Relaxed crystal structures

K4CdBr6 (Im-3m), relaxed in r2SCAN+rVV10:
{"group": "Im-3m", "cell": {"a": 9.248}, "sites": [["K", "8c", 0.25, 0.25, 0.25], ["Cd", "2a", 0, 0, 0], ["Br", "12e", 0.3019, 0, 0]]}

K2PtBr6 (Fm-3m), relaxed in r2SCAN+rVV10:
{"group": "Fm-3m", "cell": {"a": 10.225}, "sites": [["K", "8c", 0.25, 0.25, 0.25], ["Pt", "4a", 0, 0, 0], ["Br", "24e", 0.2423, 0, 0]]}

KPd3Br7 (R3), relaxed in r2SCAN+rVV10:
{"group": "R3", "cell": {"a": 9.774, "c": 10.85}, "sites": [["K", "3a", 0, 0, 0.366], ["Pd", "9b", 0.256, 0.0308, -0.0286], ["Br", "3a", 0, 0, 0.0497], ["Br", "9b", 0.4045, 0.2218, 0.1373], ["Br", "9b", 0.496, 0.0388, 0.9044]]}

KPt3Br7 (R3), relaxed in r2SCAN+rVV10:
{"group": "R3", "cell": {"a": 9.603, "c": 11.256}, "sites": [["K", "3a", 0, 0, 0.366], ["Pt", "9b", 0.2584, 0.0272, 0.9638], ["Br", "3a", 0, 0, 0.0357], ["Br", "9b", 0.4031, 0.2133, 0.1282], ["Br", "9b", 0.5041, 0.0372, 0.904]]}

KNi3Br7 (R3), relaxed in r2SCAN+rVV10:
{"group": "R3", "cell": {"a": 9.679, "c": 10.085}, "sites": [["K", "3a", 0, 0, 0.366], ["Ni", "9b", 0.25, 0.0269, 0.9779], ["Br", "3a", 0, 0, 0.0485], ["Br", "9b", 0.3923, 0.219, 0.1456], ["Br", "9b", 0.4837, 0.0436, 0.9061]]}

KPd3Br7 (P2), relaxed in r2SCAN+rVV10:
{"group": "P2", "cell": {"a": 9.961, "b": 4.142, "c": 8.372, "beta": 111.07}, "sites": [["Pd", "1a", 0, 0, 0], ["Pd", "2e", 0.2847, 0.2029, 0.8691], ["K", "1d", 0.5, 0.7663, 0.5], ["Br", "2e", 0.2599, 0.0767, 0.1466], ["Br", "2e", 0.0505, -0.06, 0.7378], ["Br", "1c", 0.5, 0.5306, 0], ["Br", "2e", 0.2906, 0.2844, 0.5851]]}

KPd3Br7 (R3), relaxed in r2SCAN+rVV10:
{"group": "R3", "cell": {"a": 11.51, "c": 7.685}, "sites": [["K", "3a", 0, 0, 0.54], ["Pd", "9b", 0.3368, 0.1646, 0.59], ["Br", "3a", 0, 0, 0.9532], ["Br", "9b", 0.2195, 0.9173, 0.5575], ["Br", "9b", 0.8028, 0.0765, 0.2948]]}
